Relaxed surfaces of Zn3MoN4 (Pmn21)

Miller indices refer to the conventional cell with roughly a = 6.5 Å, b = 5.6 Å, c = 5.2 Å. A slab's termination, or an adsorbate's site, needn't be the most stable one. Unless it was free, the lattice is the bulk crystal's, which may come from another functional.

A (010) slab (4 Mo, 16 N and 12 Zn atoms), relaxed in r2SCAN:
32
Lattice="5.2961 0 0 0 6.4993 0 0 0 23.9391" pbc="T T F"
N 3.294 1.719 7.352
N 3.294 4.78 7.352
Zn 5.178 1.633 7.611
Zn 5.178 4.866 7.611
Zn 2.652 0 8.078
Mo 2.667 3.25 8.137
N 0.785 3.25 8.165
N 0.663 0 8.343
N 3.284 3.25 9.948
N 3.514 0 10.118
Mo 0.049 0 10.153
Zn 5.292 3.25 10.153
N 0.652 1.542 11.015
Zn 2.689 1.647 10.981
Zn 2.689 4.852 10.981
N 0.652 4.957 11.015
N 3.3 1.708 12.925
N 3.3 4.792 12.925
Zn 0.041 1.603 12.958
Zn 0.041 4.897 12.958
Zn 2.644 0 13.786
N 0.866 3.25 13.821
Mo 2.697 3.25 13.786
N 0.636 0 13.991
N 3.311 3.25 15.596
Mo 0.019 0 15.802
N 3.433 0 15.774
Zn 0.004 3.25 15.861
Zn 2.53 1.616 16.328
Zn 2.53 4.883 16.328
N 0.646 1.53 16.587
N 0.646 4.969 16.587

A (010) slab with H added as an adsorbate (1 H, 4 Mo, 16 N and 12 Zn atoms, net moment 1 μB), relaxed in r2SCAN with the first 20 atoms held:
33
Lattice="5.2961 0 0 0 6.4993 0 0 0 23.9391" pbc="T T F"
N 3.294 1.719 6.102
N 3.294 4.78 6.102
Zn 5.178 1.633 6.361
Zn 5.178 4.866 6.361
Zn 2.652 0 6.828
N 0.785 3.25 6.915
Mo 2.667 3.25 6.887
N 0.663 0 7.093
N 3.284 3.25 8.698
Mo 0.049 0 8.903
N 3.514 0 8.868
Zn 5.292 3.25 8.903
Zn 2.689 1.647 9.731
Zn 2.689 4.852 9.731
N 0.652 1.542 9.765
N 0.652 4.957 9.765
Zn 0.041 1.603 11.708
N 3.3 1.708 11.675
N 3.3 4.792 11.675
Zn 0.041 4.897 11.708
Zn 2.627 0.008 12.536
Mo 2.696 3.252 12.526
N 0.852 3.238 12.599
N 0.633 6.493 12.753
N 3.323 3.266 14.326
N 3.408 0.015 14.523
Zn 0.012 3.268 14.561
Mo 5.295 6.448 14.587
Zn 2.527 1.641 15.03
Zn 2.531 4.893 15.08
N 0.645 4.937 15.39
N 0.658 1.619 15.523
H 0.471 1.69 16.522

A (010) slab (4 Mo, 16 N and 12 Zn atoms), relaxed in HSE06+D4 with the first 20 atoms held:
32
Lattice="5.2961 0 0 0 6.4993 0 0 0 23.9391" pbc="T T F"
N 3.294 1.719 6.102
N 3.294 4.78 6.102
Zn 5.178 1.633 6.361
Zn 5.178 4.866 6.361
Zn 2.652 0 6.828
N 0.785 3.25 6.915
Mo 2.667 3.25 6.887
N 0.663 0 7.093
N 3.284 3.25 8.698
Mo 0.049 0 8.903
N 3.514 0 8.868
Zn 5.292 3.25 8.903
Zn 2.689 1.647 9.731
Zn 2.689 4.852 9.731
N 0.652 1.542 9.765
N 0.652 4.957 9.765
Zn 0.041 1.603 11.708
N 3.3 1.708 11.675
N 3.3 4.792 11.675
Zn 0.041 4.897 11.708
Zn 2.643 0 12.526
N 0.891 3.25 12.548
Mo 2.703 3.25 12.509
N 0.636 0 12.733
N 3.31 3.25 14.302
Mo 0.022 0 14.522
N 3.451 0 14.501
Zn 0.007 3.25 14.575
Zn 2.538 1.614 15.048
Zn 2.538 4.885 15.048
N 0.648 1.518 15.291
N 0.648 4.981 15.291

A (010) slab with H added as an adsorbate (1 H, 4 Mo, 16 N and 12 Zn atoms, net moment 1 μB), relaxed in HSE06+D4 with the first 20 atoms held:
33
Lattice="5.2961 0 0 0 6.4993 0 0 0 23.9391" pbc="T T F"
N 3.294 1.719 6.102
N 3.294 4.78 6.102
Zn 5.178 1.633 6.361
Zn 5.178 4.866 6.361
Zn 2.652 0 6.828
N 0.785 3.25 6.915
Mo 2.667 3.25 6.887
N 0.663 0 7.093
N 3.284 3.25 8.698
Mo 0.049 0 8.903
N 3.514 0 8.868
Zn 5.292 3.25 8.903
Zn 2.689 1.647 9.731
Zn 2.689 4.852 9.731
N 0.652 1.542 9.765
N 0.652 4.957 9.765
Zn 0.041 1.603 11.708
N 3.3 1.708 11.675
N 3.3 4.792 11.675
Zn 0.041 4.897 11.708
Zn 2.621 0.007 12.522
Mo 2.7 3.251 12.495
N 0.879 3.239 12.572
N 0.632 6.495 12.744
N 3.32 3.258 14.274
N 3.412 0.01 14.495
Zn 0.012 3.261 14.52
Mo 5.283 6.434 14.559
Zn 2.526 1.634 14.987
Zn 2.531 4.887 15.033
N 0.645 4.937 15.344
N 0.653 1.602 15.47
H 0.469 1.676 16.465
